Relaxed structures from a DFT study of Pb on Hf's site in HfZrO4 (P-1)

They can include metastable forms and reference structures, such as a clean host or a free molecule. Learned potentials proposed many of the starting structures, and made any amorphous part.

A periodic cell (Hf11O48PbZr12), relaxed in r2SCAN:
72
Lattice="-6.0065 5.1987 -5.2178 -6.0416 -5.2094 -5.2139 -3.3502 0.0228 10.493" pbc="T T T"
O -8.52 -0.877 -6.996
Zr -10.263 0.203 -6.703
Hf -7.371 -2.39 -6.301
Hf -7.344 2.81 -6.299
O -9.071 1.743 -6.018
O -10.924 -1.287 -5.302
O -6.313 -3.948 -5.129
O -11.387 1.275 -5.066
O -6.26 1.291 -5.099
O -8.112 -1.748 -4.391
O -8.091 3.46 -4.401
Hf -9.831 -2.819 -4.107
Hf -9.817 2.392 -4.121
Zr -12.052 -0.227 -3.67
Zr -6.942 -0.206 -3.691
O -8.656 0.877 -3.407
O -10.459 -1.357 -2.692
O -5.371 -1.335 -2.671
O -5.315 3.833 -2.71
O -10.949 1.357 -2.469
O -5.823 1.352 -2.478
O -5.874 -3.879 -2.42
O -7.644 -0.866 -1.759
O -2.505 -0.874 -1.79
O -7.619 4.328 -1.771
O -12.765 -0.875 -1.75
Zr -14.498 0.218 -1.472
Zr -9.372 0.221 -1.478
Zr -4.234 0.224 -1.498
Hf -6.455 2.812 -1.063
Hf -6.483 -2.387 -1.043
O -8.202 -3.449 -0.771
O -8.178 1.747 -0.784
O -3.051 1.751 -0.803
O -10.025 -1.276 -0.073
O -4.899 -1.273 -0.084
O -10.491 1.28 0.147
O -5.364 1.282 0.137
O -7.199 3.46 0.837
O -12.334 -1.757 0.868
O -7.216 -1.743 0.855
Hf -8.941 -2.807 1.132
Hf -8.929 2.402 1.116
Zr -6.027 -0.209 1.546
Zr -0.89 -0.227 1.528
Zr -11.148 -0.22 1.564
O -7.788 -4.345 1.814
O -7.759 0.884 1.82
O -2.628 0.872 1.807
O -12.897 0.799 1.868
O -9.569 -1.345 2.539
O -4.434 -1.348 2.517
O -9.549 3.863 2.544
O -10.081 -3.829 2.774
O -10.062 1.375 2.771
O -4.93 1.363 2.757
O -6.739 -0.853 3.47
Zr -3.335 0.236 3.732
Zr -8.472 0.251 3.742
Hf -5.54 -2.369 4.139
Hf -5.558 2.823 4.176
O -7.269 -3.456 4.385
O -7.285 1.76 4.457
O -3.975 -1.26 5.13
O -9.176 -1.209 5.145
O -9.112 3.943 5.165
O -4.471 1.294 5.37
O -6.213 -1.731 6.056
Pb -8.023 -2.763 6.361
Hf -8.031 2.405 6.363
Zr -5.115 -0.181 6.79
O -6.875 0.873 7.061

A periodic cell (Hf11O48PbZr12, charge +2), relaxed in r2SCAN:
72
Lattice="-6.0065 5.1987 -5.2178 -6.0416 -5.2094 -5.2139 -3.3502 0.0228 10.493" pbc="T T T"
O -8.592 -0.766 -7.143
Zr -10.333 0.129 -6.556
Hf -7.426 -2.347 -6.341
Hf -7.385 2.786 -6.296
O -9.123 1.734 -6.068
O -10.95 -1.289 -5.244
O -6.292 -3.877 -5.136
O -6.275 1.292 -5.105
O -11.416 1.271 -5.018
O -8.165 -1.657 -4.471
O -8.122 3.477 -4.407
Hf -9.827 -2.808 -4.078
Pb -4.774 -2.655 -4.067
Hf -9.839 2.411 -4.111
Zr -6.976 -0.162 -3.692
Zr -12.079 -0.218 -3.594
O -8.66 0.913 -3.399
O -10.479 -1.35 -2.664
O -5.26 3.891 -2.704
O -5.419 -1.266 -2.621
O -5.829 1.395 -2.47
O -5.686 -3.873 -2.437
O -10.93 1.388 -2.446
O -7.686 -0.905 -1.786
O -2.523 -0.863 -1.769
O -7.591 4.333 -1.791
O -12.81 -0.942 -1.727
Zr -9.362 0.226 -1.482
Zr -4.244 0.246 -1.47
Zr -14.55 0.135 -1.41
Hf -6.484 -2.36 -1.001
Hf -6.474 2.807 -1.038
O -8.159 1.742 -0.754
O -3.075 1.798 -0.81
O -8.138 -3.501 -0.703
O -10.013 -1.281 -0.066
O -4.911 -1.264 -0.058
O -10.44 1.284 0.148
O -5.358 1.295 0.172
O -13.059 0.686 0.558
O -7.237 -1.698 0.843
O -7.232 3.515 0.842
O -12.304 -1.799 0.905
Hf -8.909 2.408 1.149
Hf -8.925 -2.83 1.164
Zr -11.068 -0.252 1.469
Zr -0.894 -0.238 1.524
Zr -6.023 -0.206 1.576
O -2.557 0.95 1.848
O -7.737 0.906 1.872
O -7.746 -4.253 1.982
O -9.593 -1.349 2.532
O -4.408 -1.321 2.544
O -9.557 3.865 2.583
O -10.101 1.357 2.749
O -10.109 -3.844 2.803
O -4.906 1.346 2.785
O -6.782 -0.965 3.491
Zr -8.477 0.264 3.752
Zr -3.303 0.254 3.751
Hf -5.431 -2.325 4.164
Hf -5.558 2.793 4.195
O -7.06 -3.673 4.511
O -7.271 1.717 4.495
O -9.19 -1.207 5.137
O -3.977 -1.249 5.167
O -9.161 3.905 5.197
O -4.443 1.29 5.395
O -6.222 -1.824 6.108
Hf -8.032 2.403 6.38
Zr -5.136 -0.166 6.829
O -6.902 0.841 7.068

A periodic cell (Hf11O48PbZr12, charge -2), relaxed in r2SCAN:
72
Lattice="-6.0065 5.1987 -5.2178 -6.0416 -5.2094 -5.2139 -3.3502 0.0228 10.493" pbc="T T T"
O -8.505 -0.894 -6.948
Zr -10.245 0.206 -6.708
Hf -7.354 -2.401 -6.278
Hf -7.325 2.839 -6.275
O -9.061 1.769 -6.016
O -10.926 -1.273 -5.292
O -6.446 -4.049 -5.239
O -6.261 1.348 -5.071
O -11.36 1.295 -5.022
O -8.068 3.476 -4.386
O -8.103 -1.781 -4.339
Hf -9.827 -2.817 -4.104
Hf -9.799 2.406 -4.102
Zr -12.048 -0.216 -3.662
Zr -6.939 -0.205 -3.664
O -8.638 0.886 -3.399
O -10.47 -1.36 -2.693
O -5.3 3.84 -2.694
O -5.48 -1.169 -2.477
O -10.918 1.353 -2.47
O -5.829 1.404 -2.471
O -5.958 -3.96 -2.292
O -2.499 -0.853 -1.773
O -7.628 4.302 -1.779
O -12.759 -0.874 -1.74
O -7.753 -0.921 -1.749
Zr -9.38 0.22 -1.467
Zr -4.248 0.225 -1.476
Zr -14.497 0.256 -1.466
Hf -6.452 2.828 -1.057
Hf -6.474 -2.379 -1.025
O -8.217 -3.435 -0.771
O -8.162 1.735 -0.775
O -3.095 1.807 -0.814
O -10.036 -1.285 -0.076
O -4.87 -1.268 -0.016
O -10.478 1.275 0.158
O -5.378 1.275 0.15
O -12.3 -1.811 0.889
O -7.21 -1.745 0.874
O -7.17 3.438 0.863
Hf -8.947 -2.804 1.122
Hf -8.93 2.418 1.114
Zr -0.85 -0.186 1.528
Zr -11.147 -0.235 1.595
Zr -6.028 -0.203 1.571
O -7.81 -4.381 1.76
O -7.766 0.882 1.813
O -2.639 0.857 1.794
O -12.873 0.65 1.893
O -9.542 -1.34 2.53
O -4.438 -1.348 2.543
O -9.534 3.871 2.568
O -10.062 -3.791 2.733
O -10.066 1.393 2.785
O -4.933 1.364 2.757
O -6.739 -0.825 3.494
Zr -3.314 0.234 3.732
Zr -8.495 0.273 3.751
Hf -5.54 -2.363 4.147
O -7.228 -3.461 4.234
Hf -5.562 2.823 4.177
O -7.29 1.769 4.457
O -3.821 -1.246 5.115
O -9.317 -1.077 5.085
O -9.06 3.938 5.186
O -4.48 1.287 5.353
O -6.006 -1.711 6.019
Pb -7.982 -2.699 6.408
Hf -8.029 2.413 6.385
Zr -5.087 -0.167 6.793
O -6.896 0.836 7.054

A periodic cell (Hf11O48PbZr12, charge -1, atomic moments summing to 0.9 μB), relaxed in r2SCAN:
72
Lattice="-6.0065 5.1987 -5.2178 -6.0416 -5.2094 -5.2139 -3.3502 0.0228 10.493" pbc="T T T"
O -8.514 -0.894 -6.979
Zr -10.254 0.202 -6.705
Hf -7.363 -2.4 -6.291
Hf -7.337 2.823 -6.292
O -9.066 1.75 -6.019
O -10.928 -1.284 -5.301
O -6.385 -4.005 -5.193
O -6.262 1.317 -5.087
O -11.374 1.283 -5.047
O -8.111 -1.764 -4.368
O -8.082 3.468 -4.4
Hf -9.832 -2.82 -4.109
Hf -9.809 2.397 -4.117
Zr -12.052 -0.225 -3.67
Zr -6.941 -0.207 -3.682
O -8.649 0.882 -3.404
O -10.465 -1.359 -2.696
O -5.31 3.833 -2.706
O -5.427 -1.251 -2.58
O -10.937 1.355 -2.474
O -5.828 1.375 -2.477
O -5.922 -3.928 -2.354
O -12.765 -0.88 -1.752
O -7.696 -0.89 -1.753
O -2.505 -0.868 -1.789
O -7.629 4.312 -1.777
Zr -14.499 0.234 -1.473
Zr -9.379 0.219 -1.476
Zr -4.243 0.222 -1.493
Hf -6.457 2.818 -1.065
Hf -6.478 -2.384 -1.038
O -8.21 -3.443 -0.777
O -8.174 1.741 -0.783
O -3.074 1.774 -0.809
O -10.031 -1.284 -0.078
O -4.887 -1.272 -0.056
O -5.374 1.277 0.138
O -10.487 1.277 0.15
O -7.189 3.448 0.844
O -12.319 -1.784 0.871
O -7.214 -1.747 0.861
Hf -8.944 -2.809 1.121
Hf -8.931 2.406 1.111
Zr -0.872 -0.208 1.524
Zr -11.147 -0.23 1.574
Zr -6.029 -0.208 1.553
O -7.801 -4.366 1.781
O -7.765 0.881 1.811
O -2.634 0.864 1.797
O -12.883 0.718 1.881
O -9.556 -1.345 2.53
O -4.436 -1.349 2.524
O -9.545 3.865 2.549
O -10.073 -3.811 2.747
O -10.064 1.38 2.776
O -4.934 1.362 2.751
O -6.741 -0.843 3.474
Zr -3.326 0.236 3.726
Zr -8.484 0.26 3.745
Hf -5.538 -2.366 4.136
Hf -5.562 2.821 4.171
O -7.247 -3.465 4.304
O -7.287 1.76 4.454
O -3.909 -1.256 5.118
O -9.246 -1.146 5.111
O -9.087 3.936 5.17
O -4.476 1.289 5.356
O -6.117 -1.714 6.027
Pb -7.992 -2.739 6.38
Hf -8.031 2.407 6.369
Zr -5.1 -0.173 6.786
O -6.884 0.858 7.057

A periodic cell (Hf11O48PbZr12, charge +1, atomic moments summing to 0.9 μB), relaxed in r2SCAN:
72
Lattice="-6.0065 5.1987 -5.2178 -6.0416 -5.2094 -5.2139 -3.3502 0.0228 10.493" pbc="T T T"
O -8.601 -0.749 -7.145
Zr -10.355 0.146 -6.558
Hf -7.415 -2.35 -6.328
Hf -7.384 2.797 -6.293
O -9.137 1.753 -6.076
O -6.353 -3.935 -5.174
O -10.957 -1.28 -5.249
O -6.282 1.296 -5.101
O -11.405 1.281 -4.992
O -8.174 -1.664 -4.462
O -8.114 3.476 -4.405
Hf -9.834 -2.806 -4.085
Hf -9.827 2.417 -4.102
Pb -4.694 -2.656 -4.016
Zr -6.967 -0.182 -3.685
Zr -12.084 -0.22 -3.595
O -8.65 0.911 -3.399
O -10.485 -1.351 -2.672
O -5.255 3.9 -2.709
O -5.459 -1.208 -2.545
O -5.834 1.415 -2.474
O -10.916 1.389 -2.44
O -5.811 -3.924 -2.347
O -12.82 -0.975 -1.76
O -7.739 -0.943 -1.794
O -2.514 -0.842 -1.754
O -7.607 4.314 -1.803
Zr -9.365 0.224 -1.482
Zr -4.25 0.242 -1.464
Zr -14.532 0.149 -1.39
Hf -6.486 -2.356 -0.997
Hf -6.48 2.814 -1.046
O -3.099 1.831 -0.828
O -8.148 -3.496 -0.694
O -8.146 1.722 -0.747
O -10.034 -1.278 -0.069
O -4.907 -1.263 -0.031
O -10.428 1.291 0.157
O -5.366 1.293 0.173
O -13.014 0.54 0.39
O -7.249 -1.685 0.849
O -7.224 3.508 0.835
O -12.302 -1.825 0.92
Hf -8.931 -2.826 1.166
Hf -8.908 2.412 1.156
Zr -11.09 -0.248 1.468
Zr -0.878 -0.213 1.512
Zr -6.027 -0.204 1.585
O -2.578 0.94 1.829
O -7.736 0.913 1.882
O -7.752 -4.262 1.963
O -9.597 -1.334 2.525
O -4.407 -1.315 2.544
O -9.55 3.872 2.592
O -10.089 -3.818 2.792
O -4.913 1.349 2.785
O -10.104 1.363 2.754
O -6.781 -0.968 3.499
Zr -3.29 0.261 3.744
Zr -8.494 0.257 3.762
Hf -5.402 -2.31 4.17
Hf -5.568 2.787 4.192
O -7.043 -3.651 4.488
O -7.276 1.708 4.502
O -9.226 -1.188 5.131
O -3.892 -1.24 5.14
O -9.148 3.889 5.197
O -4.448 1.293 5.391
O -6.07 -1.786 6.092
Hf -8.039 2.398 6.386
Zr -5.113 -0.146 6.833
O -6.914 0.82 7.065

A periodic cell (Hf11O48PbZr12, charge +2), relaxed in r2SCAN:
72
Lattice="-6.0065 5.1987 -5.2178 -6.0416 -5.2094 -5.2139 -3.3502 0.0228 10.493" pbc="T T T"
O -8.55 -0.897 -7.057
Zr -10.293 0.165 -6.749
Hf -7.37 -2.4 -6.363
Hf -7.399 2.748 -6.343
O -9.104 1.705 -6.072
O -10.915 -1.316 -5.337
O -6.167 -3.974 -5.198
O -11.387 1.237 -5.082
O -6.287 1.251 -5.147
O -8.1 -1.759 -4.476
O -8.137 3.478 -4.48
Hf -9.806 -2.842 -4.151
Hf -9.819 2.374 -4.165
Pb -4.744 -2.756 -4.048
Zr -11.956 -0.275 -3.688
Zr -6.958 -0.222 -3.727
O -8.633 0.88 -3.431
O -10.469 -1.366 -2.732
O -5.405 -1.324 -2.655
O -5.338 3.819 -2.742
O -10.898 1.342 -2.517
O -5.826 1.337 -2.499
O -5.906 -3.886 -2.434
O -2.542 -0.948 -1.905
O -7.713 -0.974 -1.828
O -12.791 -0.86 -1.769
O -7.658 4.264 -1.847
Zr -14.628 0.039 -1.491
Zr -9.353 0.21 -1.51
Zr -4.244 0.2 -1.521
Hf -6.458 2.804 -1.094
Hf -6.51 -2.403 -1.016
O -8.156 1.709 -0.779
O -2.996 1.675 -0.824
O -8.123 -3.623 -0.582
O -10.045 -1.297 -0.102
O -4.93 -1.297 -0.106
O -10.529 1.277 0.073
O -5.348 1.287 0.107
O -12.35 -1.791 0.844
O -7.294 -1.661 0.803
O -7.262 3.583 0.793
Hf -9.03 -2.733 1.097
Hf -8.943 2.385 1.063
Zr -0.912 -0.262 1.511
Zr -11.19 -0.213 1.509
Zr -6.041 -0.187 1.507
O -12.97 0.765 1.736
O -7.75 0.935 1.809
O -2.571 0.922 1.837
O -7.527 -3.99 2.12
O -4.428 -1.352 2.473
O -9.607 -1.328 2.515
O -9.559 3.869 2.48
O -10.072 -3.89 2.679
O -10.09 1.37 2.704
O -4.905 1.363 2.723
O -6.714 -0.811 3.434
O -7.414 -3.406 3.495
Zr -8.481 0.244 3.704
Zr -3.333 0.235 3.712
Hf -5.486 -2.342 4.004
Hf -5.599 2.794 4.146
O -7.319 1.763 4.424
O -9.148 -1.258 5.11
O -4.017 -1.269 5.081
O -9.16 3.875 5.143
O -4.503 1.292 5.327
O -6.299 -1.846 5.879
Hf -8.055 2.374 6.334
Zr -5.191 -0.219 6.703
O -6.916 0.815 7.001

A periodic cell (Hf11O48PbZr12, charge +1, atomic moments summing to 0.9 μB), relaxed in r2SCAN:
72
Lattice="-6.0065 5.1987 -5.2178 -6.0416 -5.2094 -5.2139 -3.3502 0.0228 10.493" pbc="T T T"
O -8.546 -0.916 -7.043
Zr -10.284 0.164 -6.753
Hf -7.374 -2.412 -6.361
Hf -7.398 2.758 -6.332
O -9.095 1.707 -6.061
O -6.335 -4.042 -5.259
O -10.929 -1.315 -5.334
O -11.378 1.245 -5.063
O -6.286 1.278 -5.133
O -8.121 -1.769 -4.463
O -8.13 3.481 -4.474
Hf -9.818 -2.845 -4.159
Hf -9.81 2.374 -4.157
Zr -11.965 -0.266 -3.68
Zr -6.953 -0.242 -3.734
O -8.627 0.878 -3.425
O -10.482 -1.362 -2.737
O -5.333 3.809 -2.738
O -5.425 -1.305 -2.636
O -10.892 1.348 -2.504
O -5.834 1.341 -2.501
O -5.928 -3.933 -2.399
O -2.524 -0.924 -1.885
O -7.667 4.249 -1.852
O -7.739 -1.001 -1.834
O -12.799 -0.855 -1.762
Zr -14.65 0.056 -1.483
Zr -9.349 0.206 -1.509
Zr -4.255 0.191 -1.529
Hf -6.458 2.807 -1.099
Hf -6.49 -2.412 -1.039
O -8.151 1.7 -0.777
O -3.045 1.703 -0.842
O -8.11 -3.631 -0.579
O -10.046 -1.301 -0.116
O -4.92 -1.302 -0.101
O -10.521 1.275 0.081
O -5.368 1.275 0.107
O -12.336 -1.814 0.844
O -7.288 -1.658 0.787
O -7.257 3.579 0.801
Hf -9.023 -2.728 1.082
Hf -8.944 2.386 1.061
Zr -11.188 -0.226 1.523
Zr -6.047 -0.192 1.507
Zr -0.895 -0.245 1.507
O -12.938 0.699 1.789
O -7.755 0.932 1.802
O -2.583 0.916 1.826
O -7.521 -3.97 2.145
O -9.596 -1.329 2.497
O -4.43 -1.344 2.471
O -9.551 3.874 2.484
O -10.06 -3.87 2.651
O -10.088 1.377 2.713
O -4.915 1.365 2.717
O -6.723 -0.82 3.433
O -7.413 -3.407 3.556
Zr -3.318 0.242 3.701
Zr -8.498 0.25 3.705
Hf -5.466 -2.321 4.02
Hf -5.606 2.798 4.141
O -7.319 1.757 4.422
O -3.944 -1.264 5.058
O -9.239 -1.189 5.059
O -9.137 3.867 5.149
O -4.497 1.294 5.307
O -6.171 -1.784 5.892
Hf -8.053 2.371 6.343
Pb -8.055 -2.736 6.381
Zr -5.17 -0.201 6.701
O -6.918 0.808 6.999

A periodic cell (Hf23O96PbZr24), relaxed in r2SCAN:
144
Lattice="4.2063 -10.4216 -5.2528 -4.2767 -10.3946 5.2606 -6.9153 -0.0147 -10.4522" pbc="T T T"
Zr -3.603 -10.659 -14.173
O -2.544 -9.111 -12.905
O -4.334 -11.31 -12.255
O -4.321 -6.096 -12.254
Zr -0.92 -10.22 -11.972
Hf -3.158 -12.82 -11.551
Hf -3.156 -7.616 -11.534
O -4.88 -13.887 -11.263
O -4.874 -8.687 -11.259
O -6.781 -16.854 -10.584
O -6.722 -11.701 -10.563
O -1.587 -11.71 -10.575
O -6.706 -6.499 -10.562
O -6.68 -1.294 -10.566
O -2.047 -9.148 -10.333
O -3.907 -12.168 -9.646
O -3.894 -6.964 -9.642
Pb -5.624 -18.405 -9.364
Hf -5.63 -13.238 -9.361
Hf -5.615 -8.04 -9.366
Hf -0.479 -8.033 -9.383
Hf -5.59 -2.828 -9.365
Zr -7.895 -15.828 -8.924
Zr -2.702 -15.822 -8.932
Zr -7.848 -10.649 -8.929
Zr -2.712 -10.647 -8.937
Zr -7.828 -5.436 -8.924
Zr -2.693 -5.442 -8.945
O -4.463 -14.761 -8.661
O -4.441 -9.551 -8.66
O 0.687 -9.551 -8.682
O -4.424 -4.345 -8.663
O -1.123 -11.777 -7.963
O -6.237 -6.572 -7.954
O -1.109 -6.574 -7.967
O -6.322 -16.95 -7.904
O -6.259 -11.776 -7.948
O -6.231 -1.379 -7.942
O -6.767 -14.265 -7.71
O -1.625 -14.263 -7.727
O -6.74 -9.067 -7.727
O -1.613 -9.064 -7.727
O -6.729 -3.862 -7.713
O -3.451 -16.496 -7.023
O -8.569 -11.3 -7.011
O -3.427 -11.292 -7.016
O 1.701 -11.291 -7.042
O -8.545 -6.082 -7.004
O -3.407 -6.084 -7.022
Zr -0.033 -10.197 -6.757
Zr -5.176 -15.392 -6.73
Zr -5.158 -10.2 -6.738
Zr -5.136 -4.983 -6.74
Hf -2.286 -18.011 -6.319
Hf -7.4 -12.807 -6.296
Hf -2.259 -12.804 -6.312
Hf -7.342 -7.594 -6.335
Hf -2.247 -7.603 -6.316
O -9.068 -8.683 -6.088
O 1.153 -8.672 -6.056
O -4.009 -19.079 -6.027
O -9.124 -13.877 -6.008
O -3.979 -13.877 -6.03
O -3.967 -8.675 -6.033
O -3.946 -3.468 -6.029
O -5.848 -16.894 -5.319
O -0.715 -16.899 -5.349
O -5.822 -11.699 -5.331
O -0.693 -11.693 -5.344
O -5.782 -6.48 -5.342
O -0.678 -6.49 -5.348
O -6.302 -14.34 -5.097
O -1.172 -14.34 -5.116
O -6.282 -9.14 -5.109
O -1.158 -9.137 -5.115
O -6.265 -3.922 -5.098
O -1.141 -3.933 -5.12
O -3.034 -17.357 -4.416
O -8.135 -12.169 -4.393
O -3.013 -12.155 -4.413
O 2.117 -12.158 -4.434
O -2.996 -6.953 -4.413
O 2.126 -6.954 -4.442
O -8.017 -6.942 -4.42
O -2.977 -1.746 -4.416
Hf -4.734 -13.228 -4.128
Hf 0.394 -13.226 -4.148
Hf -4.722 -8.02 -4.132
Hf 0.412 -8.027 -4.147
Hf -4.694 -2.814 -4.127
Zr -1.839 -15.838 -3.71
Zr -6.938 -10.642 -3.69
Zr -1.823 -10.632 -3.706
Zr -1.803 -5.432 -3.709
O -3.572 -14.742 -3.425
O 1.563 -14.743 -3.45
O -8.686 -9.618 -3.381
O -3.555 -9.536 -3.427
O 1.575 -9.545 -3.443
O -3.535 -4.336 -3.425
O -0.258 -16.971 -2.739
O -5.359 -11.769 -2.711
O -0.241 -11.768 -2.731
O -5.343 -6.557 -2.71
O -0.221 -6.565 -2.732
O -0.765 -19.461 -2.507
O -5.875 -14.255 -2.478
O -0.742 -14.257 -2.499
O -0.728 -9.054 -2.498
O -5.856 -9.049 -2.482
O -0.714 -3.848 -2.497
O -2.566 -16.483 -1.791
O -7.661 -11.282 -1.757
O -2.542 -11.278 -1.783
O -2.519 -6.074 -1.783
Zr -4.294 -15.388 -1.501
Zr 0.845 -15.381 -1.53
Zr -4.273 -10.18 -1.503
Zr 0.854 -10.193 -1.524
Zr -4.248 -4.981 -1.498
Zr 0.868 -4.983 -1.515
Hf -1.408 -18 -1.093
Hf -6.501 -12.794 -1.06
Hf -1.377 -12.797 -1.081
Hf -1.357 -7.594 -1.082
Hf -1.339 -2.386 -1.082
O -3.1 -13.869 -0.794
O -3.083 -8.658 -0.801
O -3.061 -3.455 -0.796
O -4.936 -11.679 -0.091
O -0.344 -19.553 0.089
O -0.291 -14.316 0.122
O -5.402 -9.122 0.133
O -0.274 -9.131 0.116
O -0.251 -3.924 0.12
O -2.129 -12.15 0.818
O -2.107 -6.943 0.822
Hf -3.854 -13.212 1.106
Hf -3.83 -8.012 1.103
Zr -6.066 -10.617 1.545
O -2.694 -14.727 1.817
O -2.672 -9.545 1.789
O -4.483 -11.754 2.522
Zr -3.385 -10.185 3.716

A periodic cell (Hf23O96PbZr24, charge +2), relaxed in r2SCAN:
144
Lattice="4.2063 -10.4216 -5.2528 -4.2767 -10.3946 5.2606 -6.9153 -0.0147 -10.4522" pbc="T T T"
Zr -3.62 -10.683 -14.151
O -2.551 -9.097 -12.905
O -4.33 -11.316 -12.257
O -4.34 -6.093 -12.252
Zr -0.929 -10.236 -11.982
Hf -3.149 -12.829 -11.548
Hf -3.164 -7.602 -11.512
O -4.876 -13.885 -11.261
O -4.865 -8.69 -11.255
O -6.745 -16.874 -10.577
O -1.58 -11.711 -10.582
O -6.719 -6.519 -10.559
O -6.703 -11.716 -10.547
O -6.722 -1.345 -10.543
O -2.044 -9.148 -10.337
O -3.891 -12.186 -9.641
O -3.885 -6.959 -9.639
Hf -5.606 -13.261 -9.367
Hf -5.583 -8.052 -9.375
Hf -0.487 -8.027 -9.386
Hf -5.584 -2.848 -9.353
Pb -5.666 -18.359 -9.249
Zr -2.729 -15.852 -8.96
Zr -7.907 -15.807 -8.915
Zr -7.73 -10.684 -8.906
Zr -2.692 -10.655 -8.941
Zr -7.842 -5.418 -8.933
Zr -2.674 -5.436 -8.933
O -4.476 -14.806 -8.684
O -4.413 -9.564 -8.663
O 0.69 -9.538 -8.682
O -4.413 -4.351 -8.66
O -1.106 -11.796 -7.958
O -6.218 -6.571 -7.965
O -1.096 -6.574 -7.958
O -6.346 -16.918 -7.864
O -6.252 -11.781 -7.945
O -6.234 -1.379 -7.942
O -6.755 -14.255 -7.7
O -1.652 -14.297 -7.745
O -6.67 -9.072 -7.733
O -1.601 -9.072 -7.723
O -6.717 -3.861 -7.718
O -3.496 -16.547 -7.088
O 1.721 -11.299 -7.051
O -8.575 -11.275 -6.988
O -3.412 -11.306 -7.023
O -3.402 -6.091 -7.022
O -8.509 -6.044 -7.008
O -9.193 -8.625 -6.945
Zr -5.179 -15.384 -6.717
Zr -5.116 -10.205 -6.727
Zr -0.024 -10.201 -6.747
Zr -5.112 -4.968 -6.742
Hf -7.26 -7.555 -6.424
Hf -2.314 -18.027 -6.338
Hf -7.407 -12.821 -6.271
Hf -2.251 -12.815 -6.316
Hf -2.232 -7.602 -6.315
O -4.024 -19.088 -6.051
O -9.131 -13.875 -6
O -3.971 -13.891 -6.027
O -3.949 -8.69 -6.015
O 1.208 -8.706 -6.04
O -3.945 -3.461 -6.031
O -0.716 -16.919 -5.35
O -5.792 -6.484 -5.358
O -5.843 -16.884 -5.306
O -5.823 -11.693 -5.328
O -0.689 -11.7 -5.341
O -0.666 -6.494 -5.34
O -1.186 -14.353 -5.12
O -6.301 -14.327 -5.088
O -6.303 -9.129 -5.135
O -1.132 -9.133 -5.112
O -6.266 -3.935 -5.101
O -1.137 -3.93 -5.121
O -8.08 -7.032 -4.561
O -3.045 -17.342 -4.441
O -8.138 -12.177 -4.384
O 2.09 -12.162 -4.431
O -3.02 -12.135 -4.429
O 2.156 -6.96 -4.448
O -3.007 -6.94 -4.434
O -2.987 -1.745 -4.424
Hf -4.73 -13.214 -4.124
Hf 0.368 -13.229 -4.133
Hf -4.717 -8.023 -4.135
Hf 0.424 -8.025 -4.14
Hf -4.698 -2.825 -4.126
Zr -1.872 -15.819 -3.704
Zr -6.933 -10.638 -3.705
Zr -1.819 -10.63 -3.702
Zr -1.805 -5.446 -3.711
O -8.725 -9.634 -3.481
O -3.573 -14.722 -3.402
O 1.558 -14.725 -3.434
O -3.522 -9.485 -3.372
O 1.601 -9.534 -3.431
O -3.53 -4.332 -3.414
O -0.282 -16.944 -2.73
O -5.359 -11.762 -2.711
O -0.239 -11.757 -2.718
O -5.369 -6.567 -2.726
O -0.217 -6.556 -2.73
O -5.873 -14.252 -2.47
O -0.751 -14.241 -2.492
O -5.858 -9.06 -2.495
O -0.715 -9.052 -2.485
O -0.725 -3.84 -2.502
O -2.57 -16.495 -1.784
O -7.668 -11.267 -1.777
O -2.561 -11.31 -1.812
O -2.563 -6.152 -1.812
Zr -4.296 -15.384 -1.485
Zr 0.854 -15.37 -1.527
Zr -4.27 -10.191 -1.494
Zr 0.856 -10.19 -1.521
Zr -4.265 -4.999 -1.52
Zr 0.856 -4.987 -1.513
Hf -1.392 -17.993 -1.098
Hf -6.508 -12.786 -1.066
Hf -1.374 -12.782 -1.076
Hf -1.356 -7.604 -1.056
Hf -1.395 -2.435 -1.069
O -3.077 -13.87 -0.76
O -3.081 -3.49 -0.785
O -2.996 -8.806 -0.604
O -4.947 -11.675 -0.088
O -0.181 -19.566 0.063
O -0.294 -14.316 0.129
O -0.256 -9.154 0.139
O -5.414 -9.105 0.119
O -0.257 -3.936 0.117
O -2.173 -12.016 0.823
O -2.16 -6.872 0.791
Hf -3.856 -13.215 1.094
Hf -3.896 -7.922 1.089
Zr -6.1 -10.606 1.525
O -2.684 -14.695 1.83
O -2.391 -9.183 2.136
O -4.463 -11.738 2.516
O -4.921 -9.066 2.706
Zr -3.49 -10.354 3.746
